Relaxed structures: F-43m CdTe(110) on P2/c MgWO4(010)

3 cells of CdTe(110) on 4 of MgWO4(010), with [1-10] along [100]; the film is strained by +1.1% and +0.1% in the plane and −0.3% along its normal. The learned potential PET-MAD placed the film on the substrate, for up to three pairs of terminations. DFT then relaxed up to 6 Å on each side of the interface, with the rest of the substrate held and the rest of the film rigid, and the same atoms of each slab alone.

The interface (30 Cd, 32 Mg, 128 O, 30 Te and 32 W atoms), relaxed in r2SCAN+rVV10:
252
Lattice="4.658 0 0 0.1501 19.63 0 0 0 60.48" pbc="T T F"
O 3.467 2.796 7.821
O 1.235 4.578 7.818
O 3.505 7.704 7.821
O 1.273 9.485 7.818
O 3.542 12.611 7.821
O 1.31 14.393 7.818
O 3.58 17.519 7.821
O 1.348 19.3 7.818
Mg 4.661 1.234 8.367
Mg 4.698 6.141 8.367
Mg 4.736 11.049 8.367
Mg 4.773 15.957 8.367
W 2.349 3.686 8.88
W 2.386 8.594 8.88
W 2.424 13.501 8.88
W 2.462 18.409 8.88
O 3.353 0.274 9.4
O 1.312 2.193 9.402
O 3.391 5.181 9.4
O 1.349 7.1 9.402
O 3.428 10.089 9.4
O 1.387 12.008 9.402
O 3.466 14.996 9.4
O 1.424 16.915 9.402
O 3.372 2.739 10.584
O 1.337 4.63 10.58
O 3.409 7.646 10.584
O 1.375 9.537 10.58
O 3.446 12.553 10.584
O 1.412 14.445 10.58
O 3.484 17.461 10.584
O 1.45 19.352 10.58
W 2.339 1.23 11.051
W 2.376 6.137 11.051
W 2.414 11.044 11.051
W 2.451 15.952 11.051
Mg 0.028 3.682 11.843
Mg 0.066 8.589 11.843
Mg 0.103 13.497 11.843
Mg 0.141 18.404 11.843
O 3.526 0.475 12.153
O 1.146 1.978 12.152
O 3.563 5.383 12.153
O 1.184 6.886 12.152
O 3.601 10.29 12.153
O 1.221 11.793 12.152
O 3.638 15.198 12.153
O 1.259 16.701 12.152
O 3.554 2.936 13.512
O 1.161 4.426 13.512
O 3.591 7.843 13.512
O 1.198 9.333 13.512
O 3.629 12.751 13.512
O 1.236 14.241 13.512
O 3.666 17.658 13.512
O 1.273 19.148 13.512
Mg 0.009 1.227 13.789
Mg 0.047 6.134 13.789
Mg 0.084 11.042 13.789
Mg 0.122 15.949 13.789
W 2.357 3.681 14.621
W 2.395 8.588 14.621
W 2.432 13.496 14.621
W 2.47 18.403 14.621
O 3.345 0.318 15.049
O 1.331 2.136 15.049
O 3.383 5.225 15.049
O 1.369 7.044 15.049
O 3.42 10.133 15.049
O 1.407 11.951 15.049
O 3.458 15.04 15.049
O 1.444 16.859 15.049
O 3.364 2.771 16.26
O 1.35 4.59 16.26
O 3.401 7.679 16.26
O 1.388 9.497 16.26
O 3.439 12.586 16.26
O 1.425 14.405 16.26
O 3.477 17.494 16.26
O 1.463 19.312 16.26
W 2.338 1.227 16.687
W 2.376 6.134 16.687
W 2.413 11.042 16.687
W 2.451 15.949 16.687
Mg 0.028 3.681 17.519
Mg 0.066 8.588 17.519
Mg 0.103 13.496 17.519
Mg 0.141 18.403 17.519
O 3.535 0.482 17.796
O 1.142 1.972 17.796
O 3.572 5.389 17.796
O 1.179 6.88 17.796
O 3.61 10.297 17.796
O 1.217 11.787 17.796
O 3.647 15.204 17.796
O 1.254 16.695 17.796
O 3.554 2.936 19.163
O 1.161 4.426 19.163
O 3.591 7.843 19.163
O 1.198 9.333 19.163
O 3.629 12.751 19.163
O 1.236 14.241 19.163
O 3.666 17.658 19.163
O 1.273 19.148 19.163
Mg 0.009 1.227 19.441
Mg 0.047 6.134 19.441
Mg 0.084 11.042 19.441
Mg 0.122 15.949 19.441
W 2.357 3.681 20.273
W 2.395 8.588 20.273
W 2.432 13.496 20.273
W 2.47 18.403 20.273
O 3.345 0.318 20.7
O 1.331 2.136 20.7
O 3.383 5.225 20.7
O 1.369 7.044 20.7
O 3.42 10.133 20.7
O 1.407 11.951 20.7
O 3.458 15.04 20.7
O 1.444 16.859 20.7
O 3.364 2.771 21.911
O 1.35 4.59 21.911
O 3.401 7.679 21.911
O 1.388 9.497 21.911
O 3.439 12.586 21.911
O 1.425 14.405 21.911
O 3.477 17.494 21.911
O 1.463 19.312 21.911
W 2.338 1.227 22.338
W 2.376 6.134 22.338
W 2.413 11.042 22.338
W 2.451 15.949 22.338
Mg 0.028 3.681 23.17
Mg 0.066 8.588 23.17
Mg 0.103 13.496 23.17
Mg 0.141 18.403 23.17
O 3.535 0.482 23.447
O 1.142 1.972 23.447
O 3.572 5.389 23.447
O 1.179 6.88 23.447
O 3.61 10.297 23.447
O 1.217 11.787 23.447
O 3.647 15.204 23.447
O 1.254 16.695 23.447
O 1.15 4.408 24.845
O 3.571 7.824 24.804
O 1.2 9.332 24.794
O 3.649 12.753 24.785
O 1.268 14.257 24.782
O 3.527 2.925 24.865
O 3.679 17.686 24.851
O 1.295 19.162 24.859
Mg 4.651 1.218 25.147
Mg 4.676 6.113 25.119
Mg 0.089 11.044 25.093
Mg 0.143 15.963 25.106
W 2.382 8.58 25.9
W 2.446 13.497 25.882
W 2.331 3.667 25.965
W 2.477 18.404 25.966
O 3.44 10.087 26.346
O 1.438 11.969 26.315
O 1.305 2.144 26.421
O 3.341 5.202 26.402
O 1.323 7.073 26.363
O 3.513 15.008 26.36
O 1.483 16.866 26.366
O 3.341 0.309 26.463
O 3.378 7.643 27.548
O 1.368 9.556 27.519
O 3.517 12.513 27.499
O 1.466 14.4 27.509
O 1.265 4.645 27.595
O 3.523 17.45 27.618
O 1.431 19.321 27.638
O 3.333 2.746 27.661
W 2.45 11.041 28.006
W 2.525 15.898 28.047
W 2.297 1.22 28.126
W 2.298 6.162 28.058
Mg 4.703 8.62 28.563
Mg 0.132 13.498 28.567
Mg 4.647 3.718 28.756
Mg 0.151 18.359 28.782
O 1.343 11.96 29.041
O 1.207 7.07 29.14
O 3.523 10.155 29.116
O 1.325 16.683 29.064
O 1.143 2.065 29.17
O 3.408 5.319 29.153
O 3.594 15.002 29.16
O 3.368 0.369 29.3
Te 0.625 4.759 31.703
Te 0.682 18.265 31.742
Cd 2.876 0.119 31.888
Te 0.39 11.434 31.851
Cd 2.959 6.136 32.242
Cd 2.711 12.742 32.539
Cd 0.598 16.617 34.029
Te 2.869 1.82 34.136
Cd 0.545 3.4 34.148
Te 2.794 8.257 34.071
Cd 0.45 9.897 34.16
Te 2.915 14.991 34.156
Cd 2.795 0.149 36.419
Te 0.515 5.076 36.418
Cd 2.845 6.693 36.419
Te 0.565 11.619 36.418
Cd 2.895 13.236 36.419
Te 0.615 18.163 36.418
Te 2.819 1.804 38.719
Cd 0.491 3.421 38.719
Te 2.869 8.348 38.719
Cd 0.541 9.964 38.719
Te 2.919 14.891 38.719
Cd 0.591 16.508 38.719
Cd 2.795 0.149 41.02
Te 0.515 5.076 41.019
Cd 2.845 6.693 41.02
Te 0.565 11.619 41.019
Cd 2.895 13.236 41.02
Te 0.615 18.163 41.019
Te 2.819 1.804 43.319
Cd 0.491 3.421 43.32
Te 2.869 8.348 43.319
Cd 0.541 9.964 43.32
Te 2.919 14.891 43.319
Cd 0.591 16.508 43.32
Cd 2.795 0.149 45.62
Te 0.515 5.076 45.62
Cd 2.845 6.693 45.62
Te 0.565 11.619 45.62
Cd 2.895 13.236 45.62
Te 0.615 18.163 45.62
Te 2.819 1.804 47.92
Cd 0.491 3.421 47.921
Te 2.869 8.348 47.92
Cd 0.541 9.964 47.921
Te 2.919 14.891 47.92
Cd 0.591 16.508 47.921
Te 0.52 5.121 50.178
Te 0.57 11.664 50.178
Te 0.62 18.208 50.178
Cd 2.804 0.21 50.293
Cd 2.854 6.753 50.293
Cd 2.904 13.297 50.293
Cd 0.49 2.95 51.909
Cd 0.54 9.493 51.909
Cd 0.59 16.036 51.909
Te 2.82 1.653 52.7
Te 2.87 8.196 52.7
Te 2.92 14.739 52.7

The strained slab of F-43m CdTe(110) alone (30 Cd and 30 Te atoms), relaxed in r2SCAN+rVV10:
60
Lattice="4.658 0 0 0.1501 19.63 0 0 0 34.56" pbc="T T F"
Te 0.518 4.913 6.75
Te 0.568 11.456 6.75
Te 0.62 18 6.751
Cd 2.847 6.211 7.541
Cd 2.896 12.753 7.542
Cd 2.95 19.296 7.543
Cd 0.5 3.47 9.156
Cd 0.552 10.013 9.156
Cd 0.603 16.555 9.156
Te 2.824 1.839 9.273
Te 2.876 8.382 9.273
Te 2.926 14.924 9.273
Cd 2.798 0.138 11.529
Te 0.518 5.065 11.529
Cd 2.848 6.682 11.529
Te 0.568 11.608 11.529
Cd 2.898 13.225 11.529
Te 0.618 18.152 11.529
Te 2.822 1.793 13.829
Cd 0.493 3.41 13.83
Te 2.872 8.337 13.829
Cd 0.543 9.953 13.83
Te 2.922 14.88 13.829
Cd 0.594 16.497 13.83
Cd 2.798 0.138 16.13
Te 0.518 5.065 16.129
Cd 2.848 6.682 16.13
Te 0.568 11.608 16.129
Cd 2.898 13.225 16.13
Te 0.618 18.152 16.129
Te 2.822 1.793 18.429
Cd 0.493 3.41 18.43
Te 2.872 8.337 18.429
Cd 0.543 9.953 18.43
Te 2.922 14.88 18.429
Cd 0.594 16.497 18.43
Cd 2.798 0.138 20.73
Te 0.518 5.065 20.73
Cd 2.848 6.682 20.73
Te 0.568 11.608 20.73
Cd 2.898 13.225 20.73
Te 0.618 18.152 20.73
Te 2.822 1.793 23.03
Cd 0.493 3.41 23.031
Te 2.872 8.337 23.03
Cd 0.543 9.953 23.031
Te 2.922 14.88 23.03
Cd 0.594 16.497 23.031
Te 0.522 5.11 25.288
Te 0.573 11.654 25.288
Te 0.623 18.197 25.288
Cd 2.807 0.199 25.403
Cd 2.857 6.742 25.403
Cd 2.907 13.286 25.403
Cd 0.493 2.939 27.019
Cd 0.543 9.482 27.019
Cd 0.593 16.026 27.019
Te 2.823 1.642 27.81
Te 2.873 8.185 27.81
Te 2.923 14.728 27.81
